Relaxed structures: I41md NbP(001) on P4/mmm FePd(001)

5 cells of NbP(001) on 8 of FePd(001), with [120] along [110]; the film is strained by +2.4% and +2.4% in the plane and −2.1% along its normal. The learned potential PET-MAD placed the film on the substrate, for up to three pairs of terminations. DFT then relaxed up to 6 Å on each side of the interface, with the rest of the substrate held and the rest of the film rigid, and the same atoms of each slab alone.

The interface (32 Fe, 25 Nb, 25 P and 32 Pd atoms), relaxed in r2SCAN+rVV10:
114
Lattice="5.3998 5.3998 0 -5.3998 5.3998 0 0 0 40.32" pbc="T T F"
Pd -1.35 1.35 6.631
Pd 1.35 1.35 6.631
Pd -4.05 4.05 6.631
Pd -1.35 4.05 6.631
Pd 1.35 4.05 6.631
Pd 4.05 4.05 6.631
Pd -1.35 6.75 6.631
Pd 1.35 6.75 6.631
Fe 0 0 8.492
Fe -2.7 2.7 8.492
Fe 0 2.7 8.492
Fe 2.7 2.7 8.492
Fe -2.7 5.4 8.492
Fe 0 5.4 8.492
Fe 2.7 5.4 8.492
Fe 0 8.1 8.492
Pd -1.35 1.35 10.353
Pd 1.35 1.35 10.353
Pd -4.05 4.05 10.353
Pd -1.35 4.05 10.353
Pd 1.35 4.05 10.353
Pd 4.05 4.05 10.353
Pd -1.35 6.75 10.353
Pd 1.35 6.75 10.353
Fe 0 0 12.213
Fe -2.7 2.7 12.213
Fe 0 2.7 12.213
Fe 2.7 2.7 12.213
Fe -2.7 5.4 12.213
Fe 0 5.4 12.213
Fe 2.7 5.4 12.213
Fe 0 8.1 12.213
Pd -1.35 1.35 14.074
Pd 1.35 1.35 14.074
Pd -4.05 4.05 14.074
Pd -1.35 4.05 14.074
Pd 1.35 4.05 14.074
Pd 4.05 4.05 14.074
Pd -1.35 6.75 14.074
Pd 1.35 6.75 14.074
Fe 0.006 2.713 15.922
Fe -2.696 5.402 15.933
Fe 2.692 5.387 15.934
Fe 0.017 10.745 15.95
Fe -0.014 5.451 15.958
Fe -2.649 8.122 15.959
Fe -0.004 8.094 15.978
Fe 2.645 8.082 15.95
Pd -1.381 4.063 17.732
Pd -4.017 6.747 17.73
Pd 4.041 6.715 17.709
Pd 1.359 4.085 17.766
Pd 1.325 6.748 17.924
Pd -1.348 6.776 17.944
Pd -1.327 9.441 17.926
Pd 1.343 9.424 17.896
Fe -0.014 2.676 19.36
Fe 0.134 0.155 19.689
Fe -2.516 2.577 19.668
Fe -0.174 5.188 19.736
Fe -2.741 5.403 19.651
Fe 2.746 5.437 19.673
Fe 2.505 2.884 19.757
Fe 0.048 8.084 19.907
Nb 0.062 2.628 21.709
Nb -3.2 3.768 21.769
Nb 4.315 4.75 21.764
Nb 1.213 5.922 21.768
Nb -2.025 6.903 21.755
P 2.204 3.67 22.592
P -0.961 4.775 22.589
P -4.285 5.891 22.576
P 3.329 6.986 22.608
P 0.078 8.042 22.603
Nb 1.693 2.084 24.503
Nb -1.545 3.18 24.512
Nb 2.772 5.332 24.509
Nb -0.454 6.402 24.507
Nb 0.602 9.668 24.505
P -0.471 1.016 25.415
P 0.617 4.248 25.416
P -2.626 5.334 25.412
P 1.693 7.497 25.416
P -1.547 8.57 25.414
Nb 2.233 3.713 27.299
Nb -1.006 4.793 27.299
Nb -4.246 5.873 27.299
Nb 3.313 6.953 27.299
Nb 0.073 8.033 27.299
P 0.075 2.634 28.202
P -3.165 3.713 28.202
P 4.395 4.793 28.202
P 1.155 5.873 28.202
P -2.085 6.953 28.202
Nb -0.46 1.012 30.072
Nb 0.62 4.252 30.072
Nb -2.62 5.332 30.072
Nb 1.7 7.492 30.072
Nb -1.54 8.572 30.072
P 1.699 2.093 31.001
P -1.541 3.173 31.001
P 2.779 5.333 31.001
P -0.461 6.413 31.001
P 0.619 9.653 31.001
Nb 0.081 2.63 32.93
Nb -3.159 3.71 32.93
Nb 4.401 4.79 32.93
Nb 1.161 5.87 32.93
Nb -2.079 6.949 32.93
P 2.24 3.708 33.76
P -1 4.788 33.76
P -4.24 5.868 33.76
P 3.32 6.948 33.76
P 0.08 8.028 33.76

The strained slab of I41md NbP(001) alone (25 Nb and 25 P atoms), relaxed in r2SCAN+rVV10:
50
Lattice="5.3998 5.3998 0 -5.3998 5.3998 0 0 0 25.6" pbc="T T F"
Nb 0.058 2.649 6.856
Nb -3.181 3.73 6.857
Nb 4.377 4.809 6.857
Nb 1.139 5.889 6.856
Nb -2.102 6.969 6.858
P 2.218 3.729 7.406
P -1.021 4.809 7.406
P -4.262 5.889 7.405
P 3.298 6.969 7.407
P 0.058 8.049 7.405
Nb 1.679 2.108 9.391
Nb -1.561 3.188 9.391
Nb 2.759 5.348 9.391
Nb -0.481 6.428 9.391
Nb 0.599 9.668 9.391
P -0.481 1.028 10.321
P 0.599 4.268 10.322
P -2.641 5.348 10.321
P 1.679 7.508 10.321
P -1.561 8.588 10.321
Nb 2.219 3.728 12.212
Nb -1.021 4.807 12.212
Nb -4.261 5.887 12.212
Nb 3.299 6.967 12.212
Nb 0.059 8.047 12.212
P 0.061 2.647 13.114
P -3.179 3.727 13.114
P 4.381 4.807 13.114
P 1.141 5.887 13.114
P -2.099 6.967 13.114
Nb -0.475 1.026 14.984
Nb 0.605 4.266 14.984
Nb -2.635 5.346 14.984
Nb 1.685 7.505 14.984
Nb -1.555 8.585 14.984
P 1.685 2.107 15.913
P -1.555 3.187 15.913
P 2.764 5.347 15.913
P -0.475 6.427 15.913
P 0.605 9.667 15.913
Nb 0.067 2.644 17.842
Nb -3.173 3.724 17.842
Nb 4.387 4.803 17.842
Nb 1.147 5.883 17.842
Nb -2.093 6.963 17.842
P 2.225 3.722 18.672
P -1.015 4.802 18.672
P -4.254 5.882 18.672
P 3.305 6.962 18.672
P 0.065 8.042 18.672
